Relaxed structures: amorphous Ga48In28Sn24 oxide

A learned potential made each cell by melting and quenching, and DFT then relaxed it at 0 K.

A cell of the glass, with its volume free (Ga19In11O63Sn9), relaxed in r2SCAN+rVV10:
102
Lattice="10.8135 0 0 0 10.8135 0 0 0 10.8135" pbc="T T T"
In 5.749 6.976 0.109
O 3.228 7.227 0.077
O 10.569 5.398 0.24
O 2.068 4.226 0.264
In 1.199 7.011 0.473
O 5.243 9.015 0.527
O 5.017 4.763 0.617
O 5.332 1.633 0.688
Sn 6.772 3.146 0.904
In 6.724 10.667 0.914
O 1.192 0.989 1.185
O 8.245 4.447 1.19
Ga 9.498 9.434 1.275
O 0.294 8.616 1.411
O 7.923 1.559 1.462
Ga 1.704 2.748 1.46
O 2.998 9.556 1.711
O 9.071 6.711 1.911
O 7.8 9.08 1.86
O 5.729 7.032 2.211
O 0.062 3.178 2.295
Ga 4.24 4.289 2.253
Sn 10.167 5.067 2.319
O 3.213 2.686 2.479
O 1.17 5.958 2.453
Ga 4.853 1.598 2.649
Sn 4.674 8.841 2.587
In 1.207 10.101 2.64
O 5.756 3.307 2.664
O 5.514 10.636 2.684
O 9.908 10.574 2.789
In 9.261 1.946 2.992
Sn 7.649 7.407 3.113
O 3.737 5.389 3.592
Ga 2.101 6.455 3.956
O 3.524 7.85 4.029
O 7.661 2.645 4.171
O 9.543 4.767 4.171
O 6.948 5.798 4.249
O 6.029 8.235 4.236
Ga 5.142 6.424 4.316
O 1.088 8.158 4.327
O 8.895 8.28 4.412
O 2.291 10.68 4.38
O 4.784 1.448 4.526
Ga 9.075 10.23 4.528
O 9.661 1.206 4.877
Ga 7.708 4.269 5.029
Ga 3.134 1.338 5.208
Ga 2.524 9.039 5.339
O 7.35 10.48 5.27
Ga 10.431 8.059 5.481
O 1.484 5.666 5.586
In 6.599 1.578 5.651
Ga 6.221 9.18 5.819
O 3.015 3.16 5.853
In 10.691 4.284 5.854
O 10.289 9.851 5.921
O 4.682 5.946 6.083
O 6.222 3.593 6.216
O 4.313 9.206 6.191
O 0.515 2.399 6.53
Ga 4.515 4.093 6.522
Ga 10.208 0.869 6.624
O 8.788 4.043 6.568
O 10.107 6.73 6.731
O 2.744 0.713 6.935
O 1.608 8.453 6.969
O 6.632 7.919 7.141
O 5.56 0.717 7.31
Sn 1.238 6.446 7.532
O 8.59 1.202 7.667
Sn 2.165 2.567 7.669
Sn 4.76 7.201 7.666
Ga 4.081 10.437 7.715
O 3.085 6.119 8.143
O 0.192 0.194 8.208
O 0.96 4.477 8.155
In 8.395 7.131 8.176
O 4.008 3.402 8.293
O 9.299 8.988 8.354
In 8.525 3.237 8.472
Ga 0.444 9.126 8.461
O 4.152 8.777 8.678
Ga 8.527 10.578 8.923
O 8.803 5.26 9.013
O 5.495 6.038 9.097
O 0.56 7.334 9.213
In 5.486 1.542 9.273
O 3.824 0.299 9.503
O 1.747 2.243 9.558
O 6.822 3.076 9.679
O 6.887 10.739 9.679
In 3.708 4.932 9.796
O 10.045 2.625 9.917
Ga 0.503 3.983 9.927
O 1.475 9.768 9.969
Sn 0.442 0.815 10.124
O 7.738 7.32 10.308
Sn 3.384 9.348 10.485
O 9.55 10.585 10.596
Ga 8.698 5.821 10.797

A cell of the glass, with its volume free (Ga18In10O60Sn9), relaxed in r2SCAN+rVV10:
97
Lattice="10.5691 0 0 0 10.5691 0 0 0 10.5691" pbc="T T T"
O 0.549 6.529 0.034
O 6.458 9.572 0.066
In 9.857 4.829 0.178
In 4.606 10.068 0.72
O 7.57 1.48 0.822
O 8.573 8.175 1.046
O 9.716 0.001 1.125
Ga 9.449 1.793 1.087
Ga 1.984 3.136 1.096
Sn 6.711 5.446 1.114
Ga 7.934 9.987 1.097
O 5.947 3.583 1.388
O 0.775 4.403 1.586
O 8.576 5.672 1.624
O 3.296 7.012 1.626
Sn 0.998 9.985 1.658
O 1.097 1.615 1.776
O 2.993 10.343 1.993
In 1.422 6.268 2.164
O 0.427 8.153 2.213
O 3.089 3.621 2.482
Ga 9.2 7.301 2.626
O 5.069 8.909 2.703
O 9.293 2.362 2.842
Ga 4.782 3.221 2.828
O 5.723 5.872 2.812
O 5.235 1.402 3.028
O 7.62 10.28 2.968
Ga 4.367 7.129 3.195
In 7.411 1.722 3.468
O 10.338 6.12 3.56
Sn 0.507 1.852 3.737
O 0.627 10.423 3.652
Sn 3.929 10.493 3.836
O 7.848 7.654 3.886
Ga 6.603 9.018 3.862
O 2.802 6.303 4.055
O 8.017 4.322 4.236
O 0.872 3.583 4.569
O 4.796 3.825 4.631
O 2.644 1.281 4.769
In 6.85 5.891 4.78
O 5.336 7.301 4.94
O 3.116 8.929 4.852
Sn 9.849 4.868 5.015
In 2.739 4.399 5.064
O 5.513 10.002 5.112
O 0.258 8.186 5.248
O 9.816 1.221 5.285
Ga 1.928 7.446 5.31
Ga 10.416 9.99 5.298
O 7.06 1.918 5.553
O 1.042 5.731 6.013
Ga 5.759 3.139 6.09
O 8.698 6.273 6.208
Sn 4.669 8.513 6.429
O 9.004 9.468 6.525
Ga 2.387 0.897 6.563
Ga 8.648 2.028 6.559
O 9.232 3.746 6.621
Ga 9.694 7.717 6.665
O 6.334 4.727 6.876
O 4.488 2.116 7.044
O 2.846 7.599 7.01
O 3.356 4.606 7.117
O 0.964 10.262 7.065
O 3.625 10.276 7.419
O 1.844 2.395 7.466
O 6.176 9.469 7.605
O 5.489 7.107 7.763
Sn 5.445 0.64 8.045
In 8.255 5.025 7.968
Ga 9.771 10.338 8.021
O 9.695 1.561 8.051
Ga 4.82 5.427 8.087
In 1.563 5.861 8.077
O 0.329 7.722 8.141
O 7.018 1.883 8.273
Ga 3.399 3.115 8.418
In 2.164 9.022 8.494
Ga 0.452 2.772 8.729
O 10.553 4.62 8.654
O 8.467 6.841 9.027
O 4.98 3.852 9.196
In 6.814 8.134 9.15
O 3.254 5.917 9.275
O 8.812 9.488 9.29
O 2.176 2.942 9.846
O 3.791 8.779 9.842
O 4.869 1.201 9.924
O 7.628 4.338 9.976
Sn 6.445 2.641 10.122
Sn 9.945 8.014 10.068
O 0.985 9.444 10.196
O 10.04 2.792 10.333
O 5.763 6.679 10.471
Ga 3.926 7.052 10.501

A cell of the glass, with its volume free (Ga17In11O60Sn9), relaxed in r2SCAN+rVV10:
97
Lattice="10.5375 0 0 0 10.5375 0 0 0 10.5375" pbc="T T T"
In 3.491 2.416 0.029
O 2.966 0.406 0.054
O 0.167 1.336 0.232
Ga 3.051 6.3 0.277
O 6.65 8.121 0.345
O 1.273 6.272 0.625
In 6.422 2.43 0.845
O 9.231 5.251 0.836
Ga 8.235 7 0.774
O 3.765 8.001 0.772
O 1.981 3.416 1.042
Ga 10.135 10.018 1.105
Ga 2.574 9.49 1.256
O 4.214 5.428 1.416
O 9.82 7.873 1.371
Sn 7.185 9.97 1.373
Ga 0.814 2.12 1.891
Sn 5.382 7.229 1.872
O 4.354 2.477 2.089
O 6.986 3.939 2.152
Ga 8.792 4.153 2.257
O 0.886 0.161 2.409
O 7.039 1.186 2.405
O 7.241 6.649 2.388
Ga 3.084 4.19 2.459
Sn 0.389 6.596 2.553
O 5.887 9.106 2.646
O 8.932 9.934 2.624
O 9.743 2.63 2.655
O 1.739 8.236 2.653
O 3.411 10.117 2.887
O 1.66 5.198 3.349
O 1.959 2.594 3.488
O 9.374 5.421 3.489
O 4.34 7.076 3.649
Sn 3.515 1.357 3.741
In 8.679 1.158 3.824
In 6.042 3.329 3.84
Ga 0.377 9.46 3.831
Ga 3.169 8.51 3.979
O 4.043 4.162 4.113
O 10.249 7.715 4.227
Ga 7.931 6.339 4.356
Ga 6.16 9.182 4.445
O 6.388 5.259 4.632
O 5.224 1.585 4.676
Ga 1.392 4.01 4.888
O 7.426 7.991 5.017
O 10.121 0.104 5.078
O 7.737 2.621 5.088
Sn 4.57 5.735 5.224
O 4.491 9.246 5.163
O 7.253 10.512 5.207
O 1.78 8.873 5.257
O 0.149 2.757 5.613
O 2.619 1.129 5.714
O 0.574 5.412 5.947
Sn 0.51 7.411 6.117
O 8.454 5.74 6.17
O 3.191 6.776 6.175
Ga 0.645 1.016 6.317
Sn 6.477 1.513 6.431
In 9.127 3.83 6.448
O 2.613 3.896 6.396
Ga 8.065 9.317 6.475
O 5.129 3.136 6.753
In 3.351 9.734 6.774
Ga 3.46 2.303 6.996
O 9.517 8.338 7.04
O 5.398 5.837 7.266
O 4.832 0.658 7.471
O 6.704 8.457 7.535
O 1.532 10.183 7.581
O 7.601 0.292 7.702
O 7.543 2.937 7.7
In 7.839 6.802 7.803
In 1.506 4.855 7.895
Ga 3.905 6.866 7.898
O 10.399 1.405 8.022
O 1.266 7.033 7.996
Sn 5.967 4.138 8.264
O 10.081 4.353 8.398
O 4.028 8.593 8.435
O 2.522 2.314 8.646
In 5.803 9.706 8.898
O 3.254 5.58 9.098
In 8.707 1.266 9.175
O 7.246 5.28 9.229
Sn 1.362 0.65 9.286
O 8.914 7.088 9.536
O 5.22 3.226 9.846
Ga 8.87 4.448 9.759
In 0.307 7.553 9.762
O 8.256 2.82 10.407
O 6.056 0.43 10.506
O 1.032 9.36 10.461
O 8.668 10.11 10.472

A cell of the glass, with its volume free (Ga18In10O60Sn9), relaxed in r2SCAN+rVV10:
97
Lattice="10.6516 0 0 0 10.6516 0 0 0 10.6516" pbc="T T T"
O 1.791 6.78 0.406
Ga 5.505 8.1 0.478
O 10.186 8.278 0.544
Ga 7.022 1.22 0.638
Ga 7.196 5.553 0.628
O 7.251 7.44 0.601
O 2.562 9.332 0.558
Ga 9.439 3.638 0.673
O 2.86 4.287 0.666
O 7.664 3.012 1.042
O 5.576 9.829 0.996
O 10.607 5.017 1.208
Ga 3.121 5.982 1.448
O 4.653 6.934 1.643
Ga 10.389 0.479 1.659
O 4.812 3.284 1.794
In 2.655 2.404 1.884
O 10.102 2.332 1.977
In 0.283 6.971 2.035
O 3.785 0.629 2.098
Ga 2.465 9.809 2.387
O 6.797 1.158 2.5
O 6.94 5.277 2.454
O 1.304 0.616 2.645
Sn 6.537 3.247 2.804
O 9.506 10.181 2.916
O 2.072 5.918 2.984
Sn 5.395 10.438 3.062
In 5.877 6.939 3.339
O 9.213 7.076 3.261
O 1.324 8.554 3.341
O 6.675 8.855 3.386
O 3.866 9.069 3.499
Ga 8.516 8.797 3.559
Ga 9.97 2.753 3.751
O 2.57 2.932 3.897
O 8.228 3.424 4.084
O 0.081 4.333 4.423
O 4.189 6.48 4.527
O 5.171 1.01 4.613
Sn 2.061 4.777 4.598
In 8.886 5.52 4.624
O 5.749 3.719 4.674
In 0.239 10.193 4.692
Sn 2.702 8.057 4.894
Ga 3.489 1.647 4.986
O 10.175 1.518 5.09
O 6.939 6.477 5.193
O 2.205 0.314 5.321
O 8.887 9.262 5.305
O 1.746 6.393 5.763
Sn 5.193 5.313 5.855
O 3.424 4.215 6.007
O 1.059 8.786 6.027
In 7.13 2.892 6.058
O 9.447 6.516 6.403
O 3.745 8.942 6.445
In 7.914 8.024 6.637
Ga 10.312 2.327 6.734
O 9.016 3.636 6.713
O 3.751 1.672 6.865
Ga 2.89 10.56 7.081
O 6.474 4.564 7.272
O 4.663 6.489 7.348
Sn 0.558 7.252 7.266
O 6.859 1.503 7.551
O 1.292 2.587 7.551
Ga 2.936 3.537 7.687
O 9.782 1.165 8.073
In 8.76 5.128 8.141
Ga 3.878 8.041 8.067
O 7.552 9.393 8.138
Ga 5.128 1.494 8.259
Ga 8.137 0.438 8.436
O 7.527 6.81 8.432
O 2.107 7.823 8.542
O 10.182 8.554 8.523
O 1.694 10.491 8.523
O 10.644 5.845 8.645
O 4.365 10.428 8.554
O 4.432 3.183 8.721
O 2.496 4.982 8.683
Ga 5.83 6.025 8.699
Sn 0.863 1.496 9.304
O 5.007 7.689 9.458
In 8.497 8.434 9.855
Sn 1.03 8.921 9.924
O 0.042 3.212 9.966
Sn 1.16 5.034 10.1
O 8.505 4.889 10.198
O 8.112 0.165 10.299
O 5.528 1.674 10.283
O 5.683 5.078 10.281
O 2.53 1.781 10.497
Ga 4.636 3.521 10.549
O 0.144 0.127 10.585
In 3.944 0.158 10.573

A cell of the glass, with its volume free (Ga19In11O63Sn9), relaxed in r2SCAN+rVV10:
102
Lattice="10.7601 0 0 0 10.7601 0 0 0 10.7601" pbc="T T T"
O 0.496 5.577 0.248
Ga 6.477 9.802 0.338
Sn 6.83 4.75 0.365
O 0.125 0.385 0.451
O 2.882 6.808 0.643
Ga 3.584 5.075 0.654
Sn 9.964 9.417 0.823
O 5.343 0.356 1.021
In 9.624 2.358 1.148
O 8.093 6.359 1.071
In 2.233 10.512 1.087
O 5.235 5.664 1.191
Ga 6.237 2.001 1.369
O 7.91 1.131 1.523
O 2.372 3.931 1.458
In 4.559 7.765 1.542
O 6.413 8.662 1.91
Ga 0.874 4.976 1.997
O 0.803 8.888 1.988
O 7.022 3.668 2.062
O 3.539 9.433 2.285
O 10.251 3.888 2.487
O 8.877 9.328 2.472
O 2.232 1.31 2.568
O 4.935 2.238 2.763
Sn 7.83 7.537 2.791
Ga 3.215 2.95 2.88
O 9.975 1.313 3.038
In 4.812 0.102 3.093
O 1.536 6.263 3.174
Ga 8.454 0.249 3.269
O 4.026 4.649 3.309
Ga 5.886 4.306 3.378
O 9.678 6.951 3.518
O 4.734 7.164 3.7
O 7.12 5.766 3.793
Sn 0.649 8.061 3.861
Ga 3.211 6.177 4.04
O 6.669 0.265 4.074
Ga 10.068 2.793 4.124
Ga 1.865 0.938 4.347
O 7.315 8.209 4.645
O 1 9.974 4.62
O 2.677 2.771 4.721
In 9.068 5.345 4.814
O 3.574 0.236 4.855
O 8.431 3.259 4.901
O 2.539 7.858 4.909
O 0.144 4.322 5.006
O 5.624 3.654 5.108
O 8.989 10.338 5.072
In 5.96 6.827 5.382
O 0.404 1.713 5.459
Ga 3.369 9.402 5.643
Sn 7.117 9.864 5.696
O 3.092 5.547 5.879
O 0.214 7.316 5.99
Sn 3.87 3.602 6.143
O 5.148 8.928 6.141
In 6.948 2.586 6.278
In 10.676 10.546 6.314
Ga 0.769 3.314 6.412
O 8.125 6.308 6.417
O 7.368 0.682 6.941
Sn 2.091 7.102 6.866
O 5.62 5.549 7.015
O 2.133 9.14 7.074
O 5.008 2.582 7.436
O 2.294 3.458 7.426
In 9.512 7.52 7.513
O 7.205 8.87 7.662
O 7.709 3.605 7.908
O 10.528 3.915 7.861
Ga 7.396 5.414 7.914
O 9.742 9.529 7.87
O 1.036 0.642 7.953
O 3.898 7.405 8.094
O 4.088 10.601 8.093
Sn 5.253 9.008 8.346
Ga 4.654 5.805 8.628
O 1.284 6.512 8.61
Ga 2.361 10.25 8.631
Sn 8.16 10.575 8.658
Ga 9.195 3.229 8.932
O 8.932 6.119 8.883
O 9.321 1.379 9.138
In 1.383 4.41 9.2
In 4.696 1.595 9.281
O 6.306 0.101 9.379
O 6.316 5.728 9.443
Ga 0.615 1.283 9.612
O 3.487 4.705 9.575
O 2.635 1.02 10.059
O 2.016 9.179 10.104
O 0.296 2.944 10.293
Ga 1.471 7.412 10.348
O 5.337 8.511 10.267
O 10.366 7.858 10.431
O 8.278 9.616 10.471
O 5.727 2.971 10.588
O 8.676 4.004 10.586
Ga 9.494 6.15 10.635

A cell of the glass, with its volume free (Ga18In10O60Sn9), relaxed in r2SCAN+rVV10:
97
Lattice="10.5802 0 0 0 10.5802 0 0 0 10.5802" pbc="T T T"
O 0.463 7.485 0.181
In 3.16 1.275 0.432
O 4.448 4.548 0.495
Ga 0.075 5.733 0.691
O 5.834 7.649 0.693
O 3.187 7.99 0.983
In 6.459 9.71 1.036
Ga 8.618 1.689 1.063
O 7.316 3.121 1.127
Sn 7.569 6.669 1.225
O 1.735 5.164 1.348
O 10.12 9.68 1.346
O 4.69 0.115 1.496
In 4.393 6.4 1.623
In 1.361 8.56 1.806
O 2.062 0.112 1.912
O 9.289 5.935 1.893
O 9.984 2.27 2.347
O 2.312 2.64 2.374
O 6.241 5.606 2.366
O 7.648 8.384 2.376
O 7.887 0.513 2.507
Ga 6.663 3.862 2.721
Ga 1.026 1.379 2.956
Ga 2.184 4.342 3.116
Sn 9.125 9.485 3.12
Sn 3.737 10.179 3.112
O 5.726 2.318 3.201
O 3.388 5.8 3.353
O 0.009 7.999 3.463
O 2.578 8.687 3.702
O 0.42 4.774 3.838
O 8.069 4.425 3.854
Sn 9.659 3.278 4.027
O 0.128 10.526 3.952
O 5.494 9.885 4.088
Sn 6.874 0.874 4.193
Ga 10.244 6.386 4.291
O 3.463 1.077 4.469
Ga 4.653 2.741 4.706
O 0.633 2.26 4.852
O 3.095 3.752 4.876
O 5.61 4.393 4.898
O 7.996 9.869 4.928
O 8.448 1.987 5.027
Ga 4.24 5.689 5.001
Ga 1.172 8.719 5.031
Ga 7.189 5.507 5.224
O 5.801 6.827 5.232
O 8.675 6.776 5.211
O 0.967 6.896 5.616
O 5.945 1.804 5.769
In 6.307 8.733 5.761
In 10.07 0.675 5.938
Ga 3.616 0.158 6.072
O 10.245 9.171 6.224
O 2.072 9.821 6.236
In 2.078 2.766 6.409
O 3.33 5.926 6.596
O 7.914 4.543 6.685
Ga 9.162 7.814 6.783
O 4.881 9.741 6.928
Sn 7.36 2.621 7.037
O 3.769 1.642 7.187
O 0.942 4.212 7.353
O 7.46 8.126 7.446
O 1.047 1.231 7.523
O 9.223 1.835 7.484
Sn 1.4 6.236 7.52
O 9.953 6.601 7.924
O 6.976 0.801 7.952
Ga 4.327 5.519 8.1
Ga 1.358 9.968 8.065
O 5.334 4.043 8.201
O 1.858 8.106 8.292
Sn 5.038 0.563 8.494
O 5.008 7.122 8.626
In 8.626 5.127 8.677
O 10.089 9.863 8.837
In 0.333 2.802 8.931
Ga 8.695 0.721 8.992
O 7.71 3.172 8.983
O 2.692 5.639 9.108
Ga 6.58 7.948 9.126
O 2.94 10.41 9.289
In 3.548 8.343 9.545
O 5.541 9.501 9.582
O 10.278 4.634 9.858
O 5.001 1.887 10.022
O 2.18 2.757 9.952
Sn 6.077 3.67 10.079
O 7.116 5.536 10.087
O 9.812 1.689 10.215
O 8.17 7.915 10.17
Ga 9.788 8.795 10.306
Ga 2.67 4.407 10.502
O 7.801 0.284 10.576
